Relaxed structures from a DFT study of N2H4 adsorbed on Mo(110) precovered with 1.7 PhEt per nm²

They can include metastable forms and reference structures, such as a clean host or a free molecule. Learned potentials proposed many of the starting structures, and made any amorphous part.

A slab (C24H34Mo100N2), relaxed in rev-vdW-DF2 with the first 50 atoms held:
160
Lattice="13.6343 0 0 -4.5448 12.8545 0 0 0 25" pbc="T T F"
Mo 0 0 6
Mo 2.727 0 6
Mo 5.454 0 6
Mo 8.181 0 6
Mo 10.907 0 6
Mo -0.909 2.571 6
Mo 1.818 2.571 6
Mo 4.545 2.571 6
Mo 7.272 2.571 6
Mo 9.998 2.571 6
Mo -1.818 5.142 6
Mo 0.909 5.142 6
Mo 3.636 5.142 6
Mo 6.363 5.142 6
Mo 9.089 5.142 6
Mo -2.727 7.713 6
Mo 0 7.713 6
Mo 2.727 7.713 6
Mo 5.454 7.713 6
Mo 8.181 7.713 6
Mo -3.636 10.284 6
Mo -0.909 10.284 6
Mo 1.818 10.284 6
Mo 4.545 10.284 6
Mo 7.272 10.284 6
Mo 0.909 1.286 8.226
Mo 3.636 1.286 8.226
Mo 6.363 1.286 8.226
Mo 9.089 1.286 8.226
Mo 11.816 1.286 8.226
Mo 0 3.856 8.226
Mo 2.727 3.856 8.226
Mo 5.454 3.856 8.226
Mo 8.181 3.856 8.226
Mo 10.907 3.856 8.226
Mo -0.909 6.427 8.226
Mo 1.818 6.427 8.226
Mo 4.545 6.427 8.226
Mo 7.272 6.427 8.226
Mo 9.999 6.427 8.226
Mo -1.818 8.998 8.226
Mo 0.909 8.998 8.226
Mo 3.636 8.998 8.226
Mo 6.363 8.998 8.226
Mo 9.089 8.998 8.226
Mo -2.727 11.569 8.226
Mo 0 11.569 8.226
Mo 2.727 11.569 8.226
Mo 5.454 11.569 8.226
Mo 8.181 11.569 8.226
Mo 10.921 0.001 10.441
Mo 7.274 2.549 10.447
Mo 9.096 5.139 10.433
Mo 11.807 5.154 10.45
Mo -2.709 7.716 10.444
Mo 2.73 7.714 10.428
Mo 5.437 7.722 10.45
Mo 4.555 10.282 10.439
Mo 9.999 10.267 10.448
Mo -1.808 12.848 10.446
Mo 5.445 0.021 10.451
Mo 1.827 2.55 10.46
Mo 4.544 2.583 10.456
Mo 9.98 2.568 10.46
Mo 12.704 2.581 10.457
Mo 0.925 5.127 10.456
Mo 3.634 5.149 10.469
Mo 6.375 5.128 10.455
Mo 0.02 7.7 10.466
Mo 8.179 7.719 10.475
Mo -0.924 10.28 10.453
Mo 1.815 10.29 10.472
Mo 7.269 10.3 10.457
Mo -4.529 12.84 10.473
Mo 3.657 12.847 10.471
Mo 0.868 1.309 12.605
Mo 6.378 1.287 12.578
Mo 9.122 1.276 12.591
Mo 11.832 1.261 12.575
Mo 0.003 3.831 12.566
Mo 2.742 3.856 12.645
Mo 5.466 3.863 12.575
Mo -0.895 6.386 12.582
Mo 4.592 6.425 12.564
Mo 7.248 6.43 12.585
Mo -1.799 8.984 12.588
Mo 0.92 8.951 12.572
Mo 9.117 9.002 12.563
Mo 2.705 11.582 12.573
Mo 8.195 11.555 12.59
Mo 3.637 1.265 12.706
Mo 8.2 3.856 12.682
Mo 1.816 6.445 12.66
Mo 10.017 6.412 12.679
Mo 3.659 8.993 12.682
Mo 0.04 11.528 12.736
Mo -2.716 11.572 12.698
Mo 5.452 11.552 12.713
Mo 10.931 3.841 12.757
Mo 6.407 8.987 12.751
C 2.072 0.443 14.585
C 8.395 5.624 14.622
C 3.829 10.719 14.586
C 9.438 3.388 14.82
C 10.855 5.428 14.837
C 6.274 10.514 14.83
C -1.5 11.037 14.796
H 2.942 11.345 14.84
C 4.519 0.194 14.88
H 1.195 1.082 14.855
C 3.372 1.056 14.879
C 10.785 3.966 14.928
C 8.248 4.195 14.865
N 2.644 4.504 14.872
N 1.971 5.795 14.872
H 7.499 6.236 14.871
C 9.685 6.261 14.864
C 4.835 8.479 14.879
C 6.163 9.065 14.934
C 3.661 9.293 14.873
C 5.114 11.382 14.874
C -0.161 11.607 14.921
C -2.689 11.864 14.863
H 3.656 4.687 14.986
H 0.957 5.607 14.964
H -1.606 9.995 15.137
H 5.475 0.614 15.217
H 9.348 2.354 15.168
H -1.837 5.88 15.175
H 4.75 7.432 15.2
H 7.21 10.941 15.203
H 7.343 3.806 15.337
H 9.734 7.25 15.325
H 2.728 8.931 15.312
H 3.433 2.009 15.406
H 6.96 8.516 15.444
H 0.615 11.017 15.416
H 8.836 0.38 15.547
H 11.842 2.187 15.528
H 8.908 12.039 15.469
H -0.835 3.658 15.597
H 2.298 3.903 15.635
H 9.576 10.398 15.632
H 10.604 0.274 15.687
H 2.289 6.391 15.651
C 11.79 3.255 15.814
C -3.826 11.47 15.775
C 5.123 12.558 15.823
C 11.467 3.387 17.308
C -3.524 11.755 17.253
C 4.975 12.133 17.291
H 4.038 11.577 17.448
H -3.322 12.826 17.412
H 10.478 2.958 17.533
H 11.449 4.444 17.617
H -2.638 11.193 17.588
H 5.808 11.479 17.595
H 12.212 2.861 17.925
H 9.261 11.47 17.893
H 9.513 0.154 17.958

A slab (C24H34Mo100N2), relaxed in rev-vdW-DF2 with the first 50 atoms held:
160
Lattice="13.6343 0 0 -4.5448 12.8545 0 0 0 25" pbc="T T F"
Mo 0 0 6
Mo 2.727 0 6
Mo 5.454 0 6
Mo 8.181 0 6
Mo 10.907 0 6
Mo -0.909 2.571 6
Mo 1.818 2.571 6
Mo 4.545 2.571 6
Mo 7.272 2.571 6
Mo 9.998 2.571 6
Mo -1.818 5.142 6
Mo 0.909 5.142 6
Mo 3.636 5.142 6
Mo 6.363 5.142 6
Mo 9.089 5.142 6
Mo -2.727 7.713 6
Mo 0 7.713 6
Mo 2.727 7.713 6
Mo 5.454 7.713 6
Mo 8.181 7.713 6
Mo -3.636 10.284 6
Mo -0.909 10.284 6
Mo 1.818 10.284 6
Mo 4.545 10.284 6
Mo 7.272 10.284 6
Mo 0.909 1.286 8.226
Mo 3.636 1.286 8.226
Mo 6.363 1.286 8.226
Mo 9.089 1.286 8.226
Mo 11.816 1.286 8.226
Mo 0 3.856 8.226
Mo 2.727 3.856 8.226
Mo 5.454 3.856 8.226
Mo 8.181 3.856 8.226
Mo 10.907 3.856 8.226
Mo -0.909 6.427 8.226
Mo 1.818 6.427 8.226
Mo 4.545 6.427 8.226
Mo 7.272 6.427 8.226
Mo 9.999 6.427 8.226
Mo -1.818 8.998 8.226
Mo 0.909 8.998 8.226
Mo 3.636 8.998 8.226
Mo 6.363 8.998 8.226
Mo 9.089 8.998 8.226
Mo -2.727 11.569 8.226
Mo 0 11.569 8.226
Mo 2.727 11.569 8.226
Mo 5.454 11.569 8.226
Mo 8.181 11.569 8.226
Mo 8.181 0.015 10.449
Mo 13.626 0.002 10.437
Mo -0.891 2.561 10.448
Mo 1.815 2.569 10.427
Mo 7.255 2.568 10.444
Mo 9.085 5.149 10.435
Mo -2.729 7.735 10.447
Mo 1.81 10.291 10.448
Mo 7.259 10.284 10.438
Mo 5.469 0.005 10.454
Mo 4.524 2.586 10.465
Mo 9.998 2.567 10.477
Mo 0.911 5.133 10.468
Mo 6.372 5.13 10.456
Mo 3.62 5.156 10.454
Mo 11.805 5.155 10.455
Mo 0.001 7.7 10.457
Mo 2.718 7.734 10.459
Mo 5.473 7.705 10.454
Mo 8.196 7.714 10.464
Mo -0.898 10.262 10.451
Mo 4.528 10.298 10.475
Mo 9.978 10.29 10.469
Mo -1.813 12.848 10.47
Mo 6.365 12.839 10.46
Mo 3.623 1.332 12.572
Mo 6.339 1.301 12.579
Mo 9.066 1.279 12.568
Mo 10.93 3.843 12.581
Mo -0.045 3.855 12.564
Mo 5.436 3.897 12.587
Mo -0.925 6.417 12.573
Mo 1.803 6.424 12.643
Mo 4.543 6.454 12.565
Mo -1.833 8.998 12.579
Mo 3.676 8.967 12.61
Mo 6.351 9.023 12.573
Mo 9.061 9.009 12.589
Mo -2.705 11.551 12.569
Mo 5.439 11.581 12.593
Mo 0.888 1.288 12.68
Mo 2.728 3.839 12.661
Mo 8.164 3.875 12.684
Mo 9.979 6.435 12.684
Mo 0.908 9.013 12.706
Mo -0.037 11.61 12.737
Mo 2.715 11.565 12.7
Mo 8.184 11.588 12.709
Mo 11.778 1.298 12.756
Mo 7.241 6.454 12.754
C 9.752 4.587 14.576
C 2.45 9.804 14.585
C -3.834 12.39 14.583
H 10.641 3.958 14.823
H -2.951 11.755 14.833
C 1.493 12.069 14.808
C 7.359 12.613 14.833
C 0.894 0.959 14.872
C 12.028 1.207 14.939
C -0.273 1.783 14.885
C 8.459 3.942 14.861
N 2.579 4.494 14.871
C 7.314 4.818 14.852
N 1.898 5.78 14.869
C 9.939 6.01 14.871
C 7.445 6.263 14.949
C 8.774 6.835 14.915
C 1.147 9.2 14.88
H 3.322 9.158 14.855
C 0.005 10.068 14.871
C 2.677 11.235 14.865
C 0.15 11.509 14.922
C 8.512 11.736 14.871
H 3.592 4.69 14.955
H 0.888 5.592 14.99
H 6.147 0.252 15.158
H 9.104 1.916 15.183
H -0.18 2.827 15.211
H 6.358 4.388 15.182
H -0.956 9.652 15.202
H 6.418 12.192 15.204
H 1.831 1.312 15.308
H 10.87 6.355 15.325
H 8.88 7.863 15.27
H 6.638 6.837 15.409
H 1.076 8.244 15.4
H -0.624 12.101 15.417
H 11.246 1.759 15.464
H 9.326 9.871 15.512
H 4.698 11.006 15.507
H 7.404 2.223 15.566
H 2.246 6.386 15.628
H 7.557 9.975 15.65
H 4.081 12.665 15.644
C 8.417 2.656 15.651
H 2.27 3.899 15.654
C 8.494 10.543 15.799
C 3.812 11.605 15.792
C 8.793 2.84 17.127
H 9.812 3.246 17.229
C 8.641 10.945 17.273
C 3.474 11.352 17.268
H 3.219 10.295 17.439
H -4.055 11.498 17.439
H 8.103 3.542 17.619
H 7.809 11.594 17.586
H 2.611 11.959 17.583
H 8.753 1.881 17.668
H 8.648 10.059 17.927
H 4.327 11.605 17.918

A slab (C24H34Mo100N2), relaxed in rev-vdW-DF2 with the first 50 atoms held:
160
Lattice="13.6343 0 0 -4.5448 12.8545 0 0 0 25" pbc="T T F"
Mo 0 0 6
Mo 2.727 0 6
Mo 5.454 0 6
Mo 8.181 0 6
Mo 10.907 0 6
Mo -0.909 2.571 6
Mo 1.818 2.571 6
Mo 4.545 2.571 6
Mo 7.272 2.571 6
Mo 9.998 2.571 6
Mo -1.818 5.142 6
Mo 0.909 5.142 6
Mo 3.636 5.142 6
Mo 6.363 5.142 6
Mo 9.089 5.142 6
Mo -2.727 7.713 6
Mo 0 7.713 6
Mo 2.727 7.713 6
Mo 5.454 7.713 6
Mo 8.181 7.713 6
Mo -3.636 10.284 6
Mo -0.909 10.284 6
Mo 1.818 10.284 6
Mo 4.545 10.284 6
Mo 7.272 10.284 6
Mo 0.909 1.286 8.226
Mo 3.636 1.286 8.226
Mo 6.363 1.286 8.226
Mo 9.089 1.286 8.226
Mo 11.816 1.286 8.226
Mo 0 3.856 8.226
Mo 2.727 3.856 8.226
Mo 5.454 3.856 8.226
Mo 8.181 3.856 8.226
Mo 10.907 3.856 8.226
Mo -0.909 6.427 8.226
Mo 1.818 6.427 8.226
Mo 4.545 6.427 8.226
Mo 7.272 6.427 8.226
Mo 9.999 6.427 8.226
Mo -1.818 8.998 8.226
Mo 0.909 8.998 8.226
Mo 3.636 8.998 8.226
Mo 6.363 8.998 8.226
Mo 9.089 8.998 8.226
Mo -2.727 11.569 8.226
Mo 0 11.569 8.226
Mo 2.727 11.569 8.226
Mo 5.454 11.569 8.226
Mo 8.181 11.569 8.226
Mo 8.199 0.007 10.449
Mo -0.898 2.565 10.436
Mo 4.547 2.557 10.441
Mo 6.365 5.131 10.436
Mo 2.705 7.713 10.45
Mo 8.186 7.709 10.431
Mo 1.824 10.276 10.439
Mo 6.368 12.844 10.446
Mo 2.714 0.02 10.453
Mo 1.814 2.586 10.468
Mo 7.262 2.571 10.461
Mo 9.996 2.571 10.479
Mo -1.804 5.133 10.461
Mo 0.926 5.149 10.452
Mo 3.645 5.124 10.469
Mo 9.079 5.156 10.453
Mo -2.719 7.695 10.457
Mo -0.013 7.709 10.462
Mo 5.446 7.713 10.471
Mo -3.617 10.271 10.455
Mo -0.908 10.283 10.478
Mo 4.539 10.302 10.454
Mo 7.276 10.284 10.454
Mo 0.93 12.846 10.468
Mo 9.085 12.852 10.461
Mo 9.054 8.963 12.532
Mo 3.673 1.286 12.575
Mo 6.39 1.289 12.59
Mo 9.095 1.265 12.57
Mo 2.746 3.83 12.593
Mo 10.897 3.878 12.579
Mo -0.916 6.448 12.595
Mo 1.827 6.417 12.575
Mo 4.532 6.44 12.574
Mo 10.011 6.413 12.597
Mo 6.389 9 12.571
Mo 8.184 11.537 12.58
Mo -0.007 11.619 12.57
Mo 5.474 11.552 12.592
Mo 0.955 1.253 12.747
Mo 11.856 1.271 12.693
Mo 0.011 3.852 12.68
Mo 5.477 3.851 12.691
Mo 7.277 6.413 12.699
Mo -1.785 8.962 12.678
Mo 0.935 9.008 12.701
Mo 3.686 8.972 12.742
Mo -2.755 11.545 12.652
Mo 2.731 11.563 12.704
Mo 8.216 3.835 12.758
C 12.04 3.056 14.579
C 5.734 5.734 14.594
C 1.214 10.781 14.576
H 11.151 3.681 14.833
C 8.174 5.477 14.826
H 4.853 6.368 14.85
C 3.661 10.587 14.778
H 0.341 11.427 14.839
C 13.082 0.841 14.862
C 0.77 1.446 14.931
C 11.869 1.62 14.865
C 0.861 2.899 14.854
C 6.697 3.47 14.909
C -0.317 3.713 14.865
C 8.035 4.031 14.944
C 5.539 4.307 14.872
C 7.034 6.365 14.872
C 2.228 8.543 14.861
C 3.551 9.134 14.916
H 10.361 9.127 14.949
C 1.042 9.352 14.865
N -2.34 9.56 14.855
N -2.544 11.012 14.869
C 2.496 11.45 14.864
H 4.615 11.018 15.124
H 9.755 1.557 15.243
H 1.803 3.349 15.193
H 9.137 5.896 15.154
H 2.138 7.505 15.206
H -1.673 11.448 15.199
H 8.444 12.657 15.213
H 6.581 2.447 15.274
H 4.614 3.968 15.344
H -0.299 4.702 15.327
H 6.428 8.396 15.281
H 1.574 0.915 15.448
H 4.341 8.598 15.446
H 0.171 8.98 15.406
H 6.18 0.42 15.547
H 8.818 3.474 15.464
H -3.309 11.262 15.513
H 10.615 0.057 15.612
H 7.95 0.378 15.645
H 8.12 8.052 15.608
C 10.69 1.157 15.689
C 7.104 7.625 15.704
H -1.769 9.26 15.663
C 2.497 12.629 15.806
C 10.778 1.581 17.162
C 6.763 7.381 17.18
H 10.822 2.677 17.257
H 5.741 6.987 17.289
C 2.402 12.206 17.279
H 1.492 11.613 17.462
H 11.684 1.168 17.633
H 7.453 6.646 17.624
H 3.266 11.586 17.564
H 9.903 1.225 17.729
H 6.832 8.313 17.762
H 6.921 0.229 17.944

A slab (C24H34Mo100N2), relaxed in rev-vdW-DF2 with the first 50 atoms held:
160
Lattice="13.6343 0 0 -4.5448 12.8545 0 0 0 25" pbc="T T F"
Mo 0 0 6
Mo 2.727 0 6
Mo 5.454 0 6
Mo 8.181 0 6
Mo 10.907 0 6
Mo -0.909 2.571 6
Mo 1.818 2.571 6
Mo 4.545 2.571 6
Mo 7.272 2.571 6
Mo 9.998 2.571 6
Mo -1.818 5.142 6
Mo 0.909 5.142 6
Mo 3.636 5.142 6
Mo 6.363 5.142 6
Mo 9.089 5.142 6
Mo -2.727 7.713 6
Mo 0 7.713 6
Mo 2.727 7.713 6
Mo 5.454 7.713 6
Mo 8.181 7.713 6
Mo -3.636 10.284 6
Mo -0.909 10.284 6
Mo 1.818 10.284 6
Mo 4.545 10.284 6
Mo 7.272 10.284 6
Mo 0.909 1.286 8.226
Mo 3.636 1.286 8.226
Mo 6.363 1.286 8.226
Mo 9.089 1.286 8.226
Mo 11.816 1.286 8.226
Mo 0 3.856 8.226
Mo 2.727 3.856 8.226
Mo 5.454 3.856 8.226
Mo 8.181 3.856 8.226
Mo 10.907 3.856 8.226
Mo -0.909 6.427 8.226
Mo 1.818 6.427 8.226
Mo 4.545 6.427 8.226
Mo 7.272 6.427 8.226
Mo 9.999 6.427 8.226
Mo -1.818 8.998 8.226
Mo 0.909 8.998 8.226
Mo 3.636 8.998 8.226
Mo 6.363 8.998 8.226
Mo 9.089 8.998 8.226
Mo -2.727 11.569 8.226
Mo 0 11.569 8.226
Mo 2.727 11.569 8.226
Mo 5.454 11.569 8.226
Mo 8.181 11.569 8.226
Mo 10.002 2.572 10.427
Mo -1.811 5.13 10.433
Mo 3.634 5.13 10.437
Mo 5.456 7.712 10.444
Mo 8.165 7.726 10.45
Mo 1.81 10.278 10.44
Mo 7.278 10.285 10.434
Mo 3.629 12.85 10.435
Mo 9.09 12.845 10.445
Mo 2.711 0.016 10.456
Mo 10.902 0.008 10.471
Mo 1.803 2.593 10.465
Mo 4.574 2.559 10.465
Mo 7.301 2.569 10.455
Mo 12.725 2.562 10.474
Mo 6.344 5.146 10.452
Mo 9.079 5.145 10.478
Mo 0.9 5.163 10.461
Mo -2.713 7.702 10.463
Mo 0.006 7.721 10.452
Mo 2.738 7.698 10.48
Mo -0.91 10.29 10.468
Mo 4.545 10.279 10.478
Mo 10.001 10.269 10.458
Mo 0.915 12.835 10.45
Mo 3.629 1.296 12.559
Mo 11.854 1.263 12.572
Mo 8.163 3.846 12.57
Mo 2.752 3.854 12.574
Mo 5.447 3.862 12.578
Mo 1.825 6.404 12.59
Mo 9.988 6.457 12.574
Mo -1.811 9.019 12.619
Mo 0.911 8.992 12.57
Mo 3.589 9.019 12.589
Mo 9.102 8.992 12.574
Mo -2.727 11.557 12.574
Mo -0.006 11.598 12.594
Mo 5.514 11.564 12.589
Mo 8.173 11.56 12.576
Mo 0.928 1.248 12.722
Mo 9.072 1.277 12.671
Mo 10.942 3.832 12.656
Mo -0.928 6.431 12.71
Mo 4.551 6.434 12.713
Mo 7.301 6.398 12.742
Mo 6.362 8.986 12.702
Mo 2.729 11.58 12.683
Mo 6.343 1.298 12.756
Mo 0.046 3.84 12.755
C 11.174 5.711 14.591
C 4.792 8.184 14.598
C 4.363 12.446 14.628
C -0.022 5.427 14.716
C 7.82 1.807 14.797
C 10.969 4.277 14.844
C 5.813 5.95 14.813
C 1.894 12.594 14.813
C 9.028 1.025 14.86
C 6.482 1.205 14.919
C 12.121 3.432 14.883
C -0.166 3.978 14.917
C -1.157 6.34 14.87
H 10.298 6.346 14.857
C 7.142 6.544 14.924
C 4.606 6.748 14.878
C 7.243 7.992 14.89
H 3.902 8.799 14.866
C 6.079 8.82 14.889
H -1.778 9.242 14.932
C 3.082 11.783 14.859
H 5.268 11.858 14.891
N 1.129 0.997 14.98
H 7.885 2.855 15.131
H 0.938 5.828 15.067
H -2.111 12.345 15.095
H 5.727 4.916 15.169
H 8.187 8.437 15.226
H -3.67 11.88 15.207
H 0.962 12.131 15.168
H 9.917 1.429 15.349
H 1.8 1.695 15.324
H 11.985 2.407 15.251
H 10.042 3.942 15.318
H 0.232 1.222 15.427
H 7.928 5.976 15.43
H 6.118 9.802 15.363
H 3.049 10.821 15.374
H 0.591 3.484 15.531
H 4.471 1.447 15.611
H 5.4 2.94 15.591
H 2.591 6.902 15.562
N -2.999 12.576 15.585
H 3.267 5.26 15.659
C 5.471 1.865 15.835
C 3.501 6.329 15.82
H 0.038 7.825 15.826
H 10.615 8.292 15.81
C -1.966 8.607 15.832
C -0.996 7.439 15.903
H -1.833 9.283 16.691
H -1.08 6.971 16.906
C 5.805 1.681 17.32
C 3.86 6.576 17.292
H 4.085 7.639 17.469
H 5.839 0.613 17.586
H 6.788 2.116 17.559
H 4.748 5.993 17.583
H 5.053 2.167 17.959
H 3.03 6.289 17.955

A slab (C24H30Mo100), relaxed in rev-vdW-DF2 with the first 50 atoms held:
154
Lattice="13.6343 0 0 -4.5448 12.8545 0 0 0 25" pbc="T T F"
Mo 0 0 6
Mo 2.727 0 6
Mo 5.454 0 6
Mo 8.181 0 6
Mo 10.907 0 6
Mo -0.909 2.571 6
Mo 1.818 2.571 6
Mo 4.545 2.571 6
Mo 7.272 2.571 6
Mo 9.998 2.571 6
Mo -1.818 5.142 6
Mo 0.909 5.142 6
Mo 3.636 5.142 6
Mo 6.363 5.142 6
Mo 9.089 5.142 6
Mo -2.727 7.713 6
Mo 0 7.713 6
Mo 2.727 7.713 6
Mo 5.454 7.713 6
Mo 8.181 7.713 6
Mo -3.636 10.284 6
Mo -0.909 10.284 6
Mo 1.818 10.284 6
Mo 4.545 10.284 6
Mo 7.272 10.284 6
Mo 0.909 1.286 8.226
Mo 3.636 1.286 8.226
Mo 6.363 1.286 8.226
Mo 9.089 1.286 8.226
Mo 11.816 1.286 8.226
Mo 0 3.856 8.226
Mo 2.727 3.856 8.226
Mo 5.454 3.856 8.226
Mo 8.181 3.856 8.226
Mo 10.907 3.856 8.226
Mo -0.909 6.427 8.226
Mo 1.818 6.427 8.226
Mo 4.545 6.427 8.226
Mo 7.272 6.427 8.226
Mo 9.999 6.427 8.226
Mo -1.818 8.998 8.226
Mo 0.909 8.998 8.226
Mo 3.636 8.998 8.226
Mo 6.363 8.998 8.226
Mo 9.089 8.998 8.226
Mo -2.727 11.569 8.226
Mo 0 11.569 8.226
Mo 2.727 11.569 8.226
Mo 5.454 11.569 8.226
Mo 8.181 11.569 8.226
Mo 8.183 0.013 10.447
Mo 13.627 0.004 10.438
Mo 1.813 2.578 10.433
Mo 7.255 2.567 10.446
Mo 3.63 5.148 10.45
Mo 9.086 5.151 10.436
Mo -2.73 7.733 10.45
Mo 1.812 10.289 10.445
Mo 7.258 10.284 10.438
Mo 5.469 0.002 10.456
Mo -0.891 2.564 10.45
Mo 4.535 2.58 10.464
Mo 10.002 2.569 10.477
Mo 0.902 5.143 10.46
Mo 6.37 5.129 10.463
Mo 11.806 5.155 10.461
Mo -0.012 7.705 10.451
Mo 2.718 7.724 10.463
Mo 5.473 7.704 10.457
Mo 8.194 7.715 10.463
Mo -0.9 10.265 10.452
Mo 4.53 10.298 10.473
Mo 9.977 10.291 10.47
Mo 6.365 12.84 10.46
Mo -1.812 12.851 10.472
Mo 3.624 1.326 12.57
Mo 6.342 1.297 12.576
Mo 9.066 1.278 12.567
Mo 10.931 3.843 12.58
Mo -0.011 3.872 12.587
Mo 2.719 3.863 12.591
Mo 5.424 3.885 12.595
Mo -0.903 6.428 12.581
Mo 1.817 6.414 12.588
Mo 4.5 6.436 12.597
Mo -1.835 9.002 12.582
Mo 3.671 8.95 12.608
Mo 6.349 9.019 12.573
Mo 9.061 9.01 12.587
Mo -2.704 11.551 12.574
Mo 5.437 11.579 12.591
Mo 0.893 1.3 12.686
Mo 8.163 3.873 12.68
Mo 9.976 6.435 12.685
Mo 7.235 6.456 12.744
Mo 0.905 9.014 12.688
Mo -0.033 11.605 12.745
Mo 2.712 11.559 12.695
Mo 8.185 11.593 12.706
Mo 11.782 1.304 12.753
C 9.718 4.57 14.578
C 2.457 9.761 14.584
C -3.833 12.401 14.587
H 10.604 3.942 14.834
C 7.276 4.801 14.837
H 3.331 9.115 14.847
H -2.951 11.766 14.838
C 1.488 12.018 14.828
C 7.359 12.623 14.833
C 0.891 0.969 14.876
C 12.03 1.217 14.937
C -0.273 1.795 14.89
C 8.424 3.928 14.858
C 9.904 5.996 14.867
C 7.407 6.247 14.937
C 8.737 6.819 14.908
C 1.164 9.147 14.878
C 0.017 10 14.882
C 2.676 11.193 14.863
C 0.151 11.445 14.93
C 8.511 11.746 14.869
H 6.135 0.196 15.188
H 9.069 1.899 15.166
H -0.168 2.835 15.222
H 6.319 4.375 15.169
H -0.942 9.577 15.208
H 6.417 12.202 15.202
H 1.825 1.335 15.308
H 10.827 6.338 15.341
H 8.841 7.845 15.268
H 1.111 8.15 15.32
H 6.6 6.815 15.405
H -0.627 12.029 15.428
H 11.244 1.768 15.46
H 7.365 2.202 15.541
H 9.318 9.873 15.499
H 4.709 10.98 15.476
C 8.377 2.634 15.636
H 7.55 9.986 15.642
H 4.078 12.633 15.626
C 8.49 10.548 15.792
C 3.822 11.571 15.777
C 8.743 2.805 17.117
H 9.76 3.211 17.23
C 8.643 10.943 17.267
C 3.508 11.309 17.257
H 3.266 10.249 17.427
H -4.05 11.49 17.433
H 8.699 1.842 17.649
H 8.047 3.502 17.609
H 7.816 11.597 17.584
H 2.646 11.907 17.588
H 8.645 10.056 17.918
H 4.369 11.568 17.894
